Relaxed structures from a DFT study of an O vacancy near the interface of amorphous SiO2 on amorphous InGaZnO4

They can include metastable forms and reference structures, such as a clean host or a free molecule. Learned potentials proposed many of the starting structures, and made any amorphous part.

A periodic cell (Ga40In40O299Si70Zn40), relaxed in HSE06:
489
Lattice="11 11 0 -11 11 0 0 0 26.3236" pbc="T T T"
Si -1.678 10.085 0.088
Si 9.323 10.086 0.089
O -3.368 9.97 0.166
O 7.633 9.972 0.185
O -1.237 11.555 0.408
O 9.764 11.558 0.405
O -4.278 12.899 0.409
O 6.722 12.906 0.414
O 1.552 7.503 0.525
O 1.554 18.502 0.53
Zn -2.149 2.159 0.586
Zn 0.43 5.81 0.6
Zn -2.155 13.155 0.586
O -6.345 14.763 0.561
O 4.653 14.769 0.564
Zn 0.439 16.806 0.583
O 2.174 2.512 0.724
Ga -4.717 11.158 0.719
Ga 6.283 11.165 0.718
O 2.174 13.516 0.718
O -8.814 10.476 0.819
O 2.17 10.478 0.814
In -5.609 5.81 0.922
In 5.395 5.802 0.919
O -1.478 6.061 0.986
O -1.466 17.055 0.983
O -4.359 7.468 1.108
O 6.65 7.457 1.11
O -1.004 9.048 1.165
O -0.987 20.047 1.154
In -2.393 7.612 1.865
Ga 0.92 8.711 1.929
In -2.374 18.611 1.857
Ga 0.918 19.707 1.94
Zn 2.986 3.878 1.984
Zn 2.993 14.879 1.982
O -1.953 3.221 2.183
O 1.036 4.73 2.198
In -9.088 12.009 2.202
In 1.905 12.016 2.196
O -1.958 14.219 2.179
O 1.039 15.731 2.19
O -4.964 10.76 2.473
O 6.032 10.782 2.474
O 4.301 5.402 2.669
Zn 4.598 9.392 2.735
O 4.308 16.409 2.68
O 2.71 8.467 2.848
Zn -6.399 9.375 2.753
Ga -0.316 3.597 2.872
O -8.295 8.457 2.862
Ga -0.325 14.606 2.865
O -0.033 7.478 3.094
O -10.252 10.256 3.112
O 0.743 10.255 3.113
O -0.04 18.482 3.114
O -5.022 13.811 3.192
O 5.98 13.832 3.199
O 0.435 1.994 3.314
O 0.432 13.004 3.308
O -7.495 10.925 3.376
O 3.5 10.94 3.361
O -7.887 13.525 3.443
O 3.112 13.536 3.446
Zn -3.152 13.503 3.477
Zn 7.846 13.489 3.464
O 8.169 8.571 3.617
O -2.846 8.544 3.651
Zn 3.645 6.987 3.752
Zn 7.403 10.305 3.844
Ga -5.472 15.484 3.787
Ga 5.532 15.501 3.806
Zn 3.643 17.983 3.774
O -4.001 5.596 3.931
Zn 0.788 5.894 3.913
Zn -3.594 10.297 3.852
O -4.003 16.575 3.881
Zn 0.791 16.891 3.893
In -5.969 12.183 4.028
In 5.026 12.197 4.026
Ga -8.781 9.849 4.179
Ga 2.225 9.855 4.167
O -2.458 11.839 4.239
O 8.545 11.84 4.238
O -5.874 8.198 4.287
O 5.126 8.21 4.266
O -0.652 4.51 4.506
O -0.664 15.527 4.496
In -0.375 0.6 4.649
In -0.375 11.615 4.643
Zn 6.824 7.389 4.758
In -1.061 8.157 4.776
In -1.082 19.13 4.808
O 2.409 6.124 4.943
Zn -4.168 7.385 4.855
O 2.387 17.132 4.959
Ga -8.455 13.183 5.174
Ga 2.54 13.197 5.176
O -4.837 10.871 5.274
O 6.16 10.883 5.269
In -2.6 4.929 5.377
O -9.278 11.542 5.405
O 1.723 11.551 5.396
In -2.618 15.963 5.386
O -6.252 15.556 5.455
O 4.739 15.572 5.469
O -3.707 14.165 5.592
O 7.282 14.156 5.603
O -8.405 8.994 5.728
O 2.612 9.005 5.712
O -0.471 9.837 5.709
O -0.446 20.814 5.709
O -2.419 6.943 5.822
O -2.509 17.976 5.774
O -6.761 12.857 5.908
O 4.238 12.877 5.908
Zn -5.941 9.302 5.991
Zn 5.072 9.301 5.993
O 0.179 7.008 6.103
O 0.144 17.983 6.174
O -0.905 1.843 6.305
O 1.857 3.542 6.259
Zn -0.141 3.636 6.337
Ga 3.14 4.962 6.291
O -0.899 12.862 6.298
O 1.841 14.549 6.262
Zn -0.153 14.663 6.316
Ga 3.127 15.959 6.307
In 7.916 12.236 6.36
In -3.076 12.251 6.36
Ga 1.883 7.516 6.521
Ga 1.862 18.505 6.527
Ga -5.36 14.516 6.745
Ga 5.632 14.515 6.747
O -4.771 7.942 6.978
O 6.197 7.953 7.007
O -1.564 4.776 7.285
In -9.013 10.462 7.267
In 1.993 10.476 7.254
O -1.566 15.797 7.284
O 8.182 10.481 7.432
O 2.983 6.364 7.451
Ga -0.995 6.614 7.506
O -2.829 10.513 7.459
O 2.954 17.356 7.468
Zn -0.965 9.816 7.591
O -6.766 10.136 7.57
O 4.234 10.15 7.565
Ga -6.507 11.959 7.649
Ga 4.486 11.971 7.649
O -4.881 12.828 7.605
O 6.114 12.827 7.61
Ga -0.929 17.573 7.643
Zn -0.958 20.794 7.587
O -4.426 4.897 7.689
O -4.418 15.901 7.676
Ga -3.475 8.85 7.897
Ga 7.529 8.825 7.895
O -7.018 14.874 7.897
O 3.972 14.876 7.912
O 1.582 8.61 8.184
O -8.268 12.242 8.183
O 2.729 12.253 8.18
O 1.557 19.591 8.205
Zn -0.653 1.632 8.335
O -1.788 8.117 8.253
Zn -0.643 12.647 8.319
O -1.781 19.091 8.267
Zn -5.293 6.618 8.407
Zn 5.695 6.62 8.403
O -10.699 10.959 8.449
O 0.307 10.97 8.442
O -2.521 13.227 8.44
O 8.47 13.211 8.443
Ga 2.38 3.003 8.451
Ga 2.377 14.006 8.486
Ga -3.043 4.014 8.599
Ga -3.035 15.029 8.595
O 0.545 3.238 8.731
O 0.355 6.149 8.781
O 0.549 14.22 8.785
O 0.364 17.079 8.923
In 2.288 6.953 9.4
Ga -4.201 12.487 9.405
Ga 6.791 12.48 9.406
In 2.289 17.948 9.425
O -6.651 7.624 9.508
O 4.338 7.633 9.514
O -4.161 9.121 9.602
O 6.85 9.129 9.601
Ga -0.224 4.663 9.653
In -6.261 9.607 9.717
In 4.749 9.611 9.702
O -5.975 11.701 9.679
O 5.015 11.707 9.685
Zn -6.186 15.069 9.823
Zn 4.819 15.077 9.832
Ga -0.225 15.572 9.809
O -2.056 4.869 9.925
O -4.386 14.305 9.921
O 6.613 14.297 9.934
O -2.062 15.874 9.938
Zn 0.923 9.629 9.98
Zn 0.905 20.615 10.002
O -7.898 14.002 10.246
O 3.114 14.004 10.275
O -4.701 6.129 10.437
O -4.696 17.148 10.425
O 3.501 5.54 10.566
O 3.499 16.545 10.591
O -8.154 10.105 10.746
O 2.857 10.117 10.753
O -0.704 10.33 10.838
O -3.311 11.742 10.829
O 7.652 11.72 10.836
In -2.669 9.7 10.894
In 8.339 9.695 10.905
O 10.298 10.339 10.86
In -7.858 12.105 10.997
In 3.177 12.107 11.023
O 1.391 7.982 11.084
O 1.383 18.967 11.12
Ga -3.064 5.818 11.216
Ga -3.065 16.839 11.222
O 0.534 4.953 11.314
Ga -6.212 6.725 11.328
Ga 4.783 6.724 11.314
O -1.23 2.488 11.448
Zn 2.37 4.27 11.523
O -1.187 13.542 11.457
O 0.522 15.861 11.463
Zn 2.387 15.274 11.559
O -2.017 7.247 11.67
O -2.003 18.257 11.68
Ga -0.432 11.89 11.798
In 7.741 13.642 11.815
In -3.229 13.689 11.798
Ga -0.412 0.88 11.866
O 1.286 1.568 12
O 1.274 12.56 12.002
O -6.247 8.481 12.066
O 4.753 8.472 12.07
In 0.13 6.89 12.329
O -5.254 13.502 12.343
O 5.723 13.496 12.365
In 0.134 17.854 12.371
Zn -0.424 3.821 12.617
O -3.388 4.616 12.576
O -3.417 15.648 12.577
In -8.304 8.897 12.739
In 2.704 8.894 12.722
O -3.411 9.492 12.813
O 7.573 9.479 12.816
Zn -0.307 14.667 12.895
O 4.57 5.706 13.074
O -7.375 12.139 13.057
O 3.604 12.16 13.097
O 4.591 16.708 13.088
O 2.193 6.849 13.378
O 9.935 11.021 13.428
O -1.032 11.079 13.41
O 2.212 17.85 13.402
O 2.464 4.163 13.455
Zn -2.482 7.893 13.518
Ga -5.235 9.201 13.524
Ga 5.762 9.181 13.531
Si -5.863 12.545 13.526
O 2.497 15.166 13.497
Zn -2.48 18.893 13.527
O -0.591 8.394 13.645
Si 5.126 12.54 13.559
O -0.732 5.483 13.651
O 1.391 10.115 13.748
O -5.057 11.135 13.652
O 5.926 11.125 13.661
O -0.75 16.484 13.696
O -0.59 19.361 13.712
O -9.625 10.11 13.769
Zn -3.08 11.211 13.754
Zn 7.91 11.19 13.764
Si 3.122 5.616 13.891
In -5.033 15.228 13.891
In 5.984 15.217 13.902
Si 3.15 16.628 13.918
In 1.927 2.053 14
O -2.751 13.11 13.965
In 1.868 13.061 13.983
O 8.242 13.083 14.012
O -0.125 2.671 14.149
Si -0.147 9.871 14.116
Si -0.158 20.852 14.159
O -4.322 7.779 14.407
O 6.693 7.753 14.404
O -6.892 9.23 14.521
O 4.102 9.208 14.524
O -5.87 13.542 14.769
O 5.16 13.535 14.801
Si -1.434 13.588 14.825
Si -1.516 2.534 14.976
Si -1.224 5.442 15.186
Si -1.219 16.458 15.236
O -2.323 6.639 15.39
O -1.893 4.015 15.53
O -4.623 5.318 15.519
O 3.417 5.643 15.48
O -4.629 16.303 15.527
O 3.447 16.673 15.504
O -2.331 17.627 15.48
Si -3.967 6.74 15.615
O -1.827 14.995 15.561
Si -3.979 17.727 15.635
O -0.641 9.983 15.673
O -0.63 21.009 15.72
O -1.09 12.541 16.022
O -8.881 13.001 15.973
O 2.061 13.041 15.952
O 0.039 5.685 16.143
Si -6.897 9.709 16.083
Si 4.069 9.712 16.078
O -1.262 1.536 16.216
O 0.07 16.705 16.16
O -5.573 10.616 16.277
O 5.394 10.611 16.284
O -3.061 10.9 16.416
O -8.211 10.522 16.519
O 2.758 10.557 16.468
O 7.906 10.774 16.483
Si -1.439 11.057 16.571
Si 9.515 11 16.66
Si 3.59 5.13 17.01
O -4.298 7.404 17.045
O 6.637 7.417 17.04
Si 3.625 16.149 17.028
O -6.718 8.479 17.096
O 4.214 8.497 17.117
Si -8.511 12.001 17.146
Si 2.474 12.031 17.113
O -6.603 14.757 17.072
O 4.426 14.772 17.07
Si -4.449 11.233 17.233
Si 6.521 11.198 17.254
O -4.682 12.82 17.415
O 6.331 12.795 17.413
O 2.095 4.96 17.629
Si 0.581 5.516 17.639
O 2.129 15.981 17.649
Si 0.613 16.541 17.655
Si -5.686 7.517 17.873
Si 5.253 7.52 17.872
Si -6.037 13.549 17.95
Si 4.98 13.547 17.933
O 4.442 6.136 17.953
O -7.204 12.435 18.017
O 3.795 12.451 17.964
O 4.493 17.139 17.974
O -1.05 10.832 18.109
O 9.938 10.76 18.189
O -9.713 11.911 18.223
O 1.3 11.953 18.217
O 0.563 7.002 18.287
O 0.597 18.029 18.294
O -0.4 4.55 18.497
O -0.379 15.586 18.511
O -4.469 10.548 18.702
O 6.466 10.543 18.732
Si -0.063 11.739 19.018
Si -0.062 0.705 19.05
O -0.896 2.071 19.281
O -5.208 8.101 19.314
O 5.735 8.088 19.32
O -0.894 13.103 19.263
O -5.652 14.113 19.424
O 5.351 14.093 19.419
O 2.593 8.113 19.608
O 2.63 19.145 19.598
Si 1.151 7.388 19.725
Si 1.198 18.403 19.729
Si -0.648 3.578 19.761
Si -0.649 14.605 19.763
Si -5.085 9.63 19.876
Si 5.863 9.612 19.895
O -6.613 9.987 20.302
O 4.338 9.972 20.321
O 0.259 11.033 20.424
O 3.118 4.01 20.461
O 0.161 8.404 20.497
O -10.721 11.036 20.47
O 3.117 14.96 20.468
O 0.209 19.4 20.524
O 1.344 6.037 20.575
O 1.414 17.042 20.556
O 0.656 3.528 20.7
O -1.884 4.103 20.689
O 0.645 14.55 20.712
Si 4.703 14.841 20.676
Si -6.3 14.86 20.68
O -1.894 15.114 20.686
O 5.249 5.375 20.872
Si 3.325 8.841 20.86
Si -7.632 8.865 20.851
O 5.229 16.365 20.859
Si 1.773 4.587 21.107
Si 1.789 15.584 21.105
O -4.238 9.805 21.231
O 6.72 9.78 21.243
Si 0.601 9.74 21.311
Si 0.642 20.738 21.34
O -6.921 7.696 21.734
O 4.048 7.683 21.748
O -8.779 9.629 21.696
O 2.172 9.608 21.692
O -6.026 14.016 22.028
O 4.993 14.011 22.028
Si -5.986 6.421 22.061
Si 5.008 6.424 22.074
Si -2.164 3.974 22.276
Si -2.18 14.968 22.27
O -4.508 6.943 22.4
O 6.475 6.968 22.426
O -3.454 14.025 22.53
O 7.559 14.041 22.549
O 1.916 4.742 22.701
O -0.177 9.839 22.7
O 1.922 15.749 22.698
O -0.136 20.804 22.733
O -2.1 8.053 22.834
Si -4.233 10.37 22.765
Si 6.78 10.368 22.766
O -2.09 19.036 22.832
O -4.923 11.829 22.869
O 6.106 11.834 22.877
O -0.832 3.437 23.01
O -2.44 5.425 22.999
O 8.367 10.605 23.049
Si -4.884 13.426 22.995
Si 6.132 13.43 23.003
O -0.848 14.433 23.005
O -2.47 16.413 22.997
O -2.659 10.619 23.1
Si -3.138 6.887 23.205
Si -3.143 17.886 23.21
O 4.364 5.588 23.332
O 4.366 16.598 23.327
Si -1.561 9.485 23.402
Si 9.452 9.47 23.394
O -4.886 9.348 23.806
O 6.14 9.368 23.834
Si 2.918 5.084 23.903
Si 2.923 16.088 23.9
O -5.211 13.88 24.518
O 5.79 13.885 24.523
Si -0.429 3.467 24.581
Si -0.432 14.463 24.573
O 2.363 6.368 24.734
O 2.364 17.366 24.738
O 0.739 2.384 24.834
O 2.968 3.721 24.792
O -3.419 6.923 24.81
O 0.742 13.386 24.822
O 2.974 14.722 24.787
O -3.41 17.923 24.817
O -1.294 9.422 24.983
O -1.318 20.423 24.981
O -8.171 9.104 25.078
O 2.833 9.104 25.079
O -8.012 11.947 25.098
O 2.989 11.947 25.098
O -0.109 4.956 25.175
O -0.111 15.955 25.163
O -1.861 3.198 25.329
O -1.858 14.193 25.331
Si 2.251 2.388 25.43
Si 2.253 13.39 25.423
In -2.303 5.284 25.634
In -4.817 8.463 25.614
In 6.193 8.458 25.626
In -2.302 16.277 25.636
Si 2.752 7.598 25.716
Si 2.75 18.6 25.718
Si -7.821 10.505 25.872
Si 3.175 10.505 25.874
Si -5.045 14.216 26.088
Si 5.956 14.224 26.093
O -6.698 7.299 26.193
O 4.304 7.296 26.194
O -4.125 4.566 26.314
O -6.211 10.327 26.293
O 4.782 10.328 26.31
O -4.124 15.559 26.307
